Relaxed crystal structures

BaPd5Sb2 (Immm), relaxed in r2SCAN:
{"group": "Immm", "cell": {"a": 4.29, "b": 7.289, "c": 10.731}, "sites": [["Ba", "2a", 0, 0, 0], ["Pd", "2d", 0.5, 0, 0.5], ["Pd", "8l", 0, 0.1872, 0.3603], ["Sb", "4j", 0.5, 0, 0.2602]]}

BaPd2In (Pmmn), relaxed in r2SCAN:
{"group": "Pmmn", "origin": 2, "cell": {"a": 4.639, "b": 7.287, "c": 6.132}, "sites": [["Ba", "2a", 0.25, 0.25, 0.1474], ["Pd", "4e", 0.25, 0.056, 0.6217], ["In", "2b", 0.25, 0.75, 0.3582]]}

BaPd2In (Pnma), relaxed in r2SCAN:
{"group": "Pnma", "cell": {"a": 7.771, "b": 7.069, "c": 7.162}, "sites": [["Ba", "4c", 0.0026, 0.25, 0.1666], ["Pd", "8d", 0.1609, 0.058, 0.5712], ["In", "4c", 0.353, 0.25, 0.8355]]}

Ba2Pd2Ge (Fdd2), relaxed in r2SCAN:
{"group": "Fdd2", "cell": {"a": 10.764, "b": 15.937, "c": 6.132}, "sites": [["Ba", "16b", 0.0813, 0.2009, 0], ["Pd", "16b", 0.0917, 0.1271, 0.4949], ["Ge", "8a", 0, 0, 0.2788]]}
